Relaxed surfaces of TbCoC2 (Amm2)

Miller indices refer to the conventional cell with roughly a = 3.6 Å, b = 4.5 Å, c = 6.0 Å. A slab's termination, or an adsorbate's site, needn't be the most stable one. Unless it was free, the lattice is the bulk crystal's, which may come from another functional.

A (100) slab (16 C, 8 Co and 8 Tb atoms), relaxed in r2SCAN:
32
Lattice="4.4722 0 0 0 5.9694 0 0 0 29.7637" pbc="T T F"
Tb 0 0.007 8.007
Co 2.236 5.279 9.436
C 1.554 1.163 9.493
C 2.918 1.163 9.493
Co 0 2.295 9.494
C 0.688 4.12 9.47
C 3.784 4.12 9.47
Tb 2.236 2.988 11.197
Tb 0 0.006 11.366
C 1.549 1.156 13.089
C 2.923 1.156 13.089
Co 0 2.301 13.089
C 0.69 4.133 13.079
C 3.783 4.133 13.079
Co 2.236 5.283 13.077
Tb 0 0.001 14.907
Tb 2.236 2.986 14.857
C 1.547 1.148 16.685
C 2.926 1.148 16.685
Co 0 2.299 16.687
C 0.687 4.14 16.675
C 3.785 4.14 16.675
Co 2.236 5.286 16.675
Tb 2.236 2.991 18.397
Tb 0 0.003 18.566
C 1.548 1.135 20.293
C 2.924 1.135 20.293
Co 0 2.294 20.328
C 0.682 4.148 20.271
C 3.79 4.148 20.271
Co 2.236 5.279 20.27
Tb 2.236 2.992 21.757

A (100) slab (8 C, 4 Co and 4 Tb atoms), relaxed in r2SCAN with the first 8 atoms held:
16
Lattice="3.7294 0 0 -1.0479 3.5792 0 0 0 27.9657" pbc="T T F"
Co 1.89 1.378 11.286
C 0.006 1.93 11.286
C 0.831 3.031 11.286
Tb 0 0 13.084
Co 1.89 1.378 14.882
C 0.006 1.93 14.882
C 0.831 3.031 14.882
Tb 0 0 16.68
Co 1.938 1.342 7.699
C 0.011 1.952 7.726
C 0.811 3.02 7.726
Tb 3.728 0.001 9.422
C -0.008 1.93 18.519
C 0.827 3.044 18.519
Co 1.87 1.393 18.581
Tb 3.726 0.002 20.134

A (111) slab (12 C, 6 Co and 6 Tb atoms), relaxed in r2SCAN with the first 8 atoms held:
24
Lattice="3.7294 0 0 1.0479 5.0736 0 0 0 29.2352" pbc="T T F"
C 1.85 0.887 12.763
C 2.675 0.111 13.544
Tb 3.729 2.548 13.643
Co 1.839 4.795 13.935
C 1.85 3.436 15.3
C 2.675 2.659 16.081
Tb 2.681 0.023 16.18
Co 0.791 2.27 16.472
C 2.883 1.003 8.033
C 3.748 0.094 8.489
Tb 1.066 2.497 8.556
Co 2.884 4.743 8.901
C 2.9 3.374 10.209
C 3.728 2.619 11.005
Tb 4.769 5.068 11.103
Co 1.836 2.239 11.4
C 0.797 0.917 17.837
C 1.628 0.168 18.632
Tb 2.672 2.591 18.691
Co 4.512 4.858 19.084
C 0.873 3.542 20.437
Tb 1.602 0.131 21.176
C 1.682 2.702 21.215
Co 3.472 2.432 21.354

A (102) slab (14 C, 7 Co and 7 Tb atoms), relaxed in r2SCAN with the first 12 atoms held:
28
Lattice="4.4722 0 0 -2.2361 4.6732 0 0 0 30.0418" pbc="T T F"
Co 2.236 0.945 12.283
Tb 0 2.767 12.904
C 0.688 0.213 13.165
C 3.784 0.213 13.165
Co 2.236 3.712 14.58
Tb 2.236 0.86 15.2
C -0.688 2.98 15.462
C 0.688 2.98 15.462
Co 0 1.806 16.877
Tb 2.236 3.627 17.497
C 1.548 1.074 17.759
C 2.924 1.074 17.759
Co 2.236 4.642 8.028
Tb 2.236 1.836 8.347
C -0.682 3.987 8.519
C 0.682 3.987 8.519
Co 0 2.756 9.879
Tb 2.236 4.626 10.663
C 1.543 2.07 10.832
C 2.929 2.07 10.832
Co 0 4.602 19.218
Tb 0 1.744 19.727
C -1.548 3.87 20.101
C 1.548 3.87 20.101
Co 2.236 2.678 21.493
Tb 0 4.54 22.009
C -0.648 2.004 22.237
C 0.648 2.004 22.237

A (211) slab (28 C, 14 Co and 14 Tb atoms), relaxed in r2SCAN with the first 20 atoms held:
56
Lattice="7.4588 0 0 -1.6336 8.0107 0 0 0 26.6264" pbc="T T F"
C -0.006 4.146 11.644
C 3.723 4.146 11.644
Co 1.839 3.653 11.891
Co 5.569 3.653 11.891
Tb 1.047 6.426 12.51
Tb 4.777 6.426 12.51
C 1.85 1.931 12.756
C 5.58 1.931 12.756
C 2.675 0.947 13.25
C 6.404 0.947 13.25
Co 0.791 0.454 13.498
Co 4.521 0.454 13.498
Tb 0 3.228 14.117
Tb 3.729 3.228 14.117
C -0.831 6.744 14.363
C 2.898 6.744 14.363
C -0.006 5.76 14.857
C 3.723 5.76 14.857
Co 1.839 5.267 15.104
Co 5.569 5.267 15.104
Tb 0.023 0.161 7.91
C 2.886 3.555 8.264
C 0.029 2.525 8.434
C 6.613 3.529 8.362
C 3.756 2.581 8.48
Co 1.848 1.958 8.65
Co 5.554 1.975 8.704
Tb 1.09 4.779 9.315
Tb 4.798 4.741 9.352
C 1.882 0.243 9.453
C 5.576 0.258 9.477
C 4.767 7.253 9.942
C 1.052 7.313 10.048
Co -0.83 6.821 10.215
Co 2.895 6.86 10.304
Tb 3.715 1.556 10.816
Tb -0.009 1.64 10.945
C -0.831 5.135 11.169
C 2.895 5.13 11.16
Tb 6.418 0.013 15.665
Tb 2.681 0.082 15.757
C 1.844 3.547 16.029
C 5.561 3.545 15.999
C 2.688 2.578 16.5
C 6.412 2.6 16.552
Co 0.788 2.098 16.847
Co 4.523 2.076 16.784
Tb -0.017 4.923 17.197
Tb 3.694 4.92 17.237
C 4.594 0.363 17.592
C 0.919 0.38 17.65
C 0.013 7.289 18.045
Co 1.812 7.024 18.07
C 3.756 7.341 18.091
Co 5.568 7.029 18.173
Tb 6.427 1.471 18.752
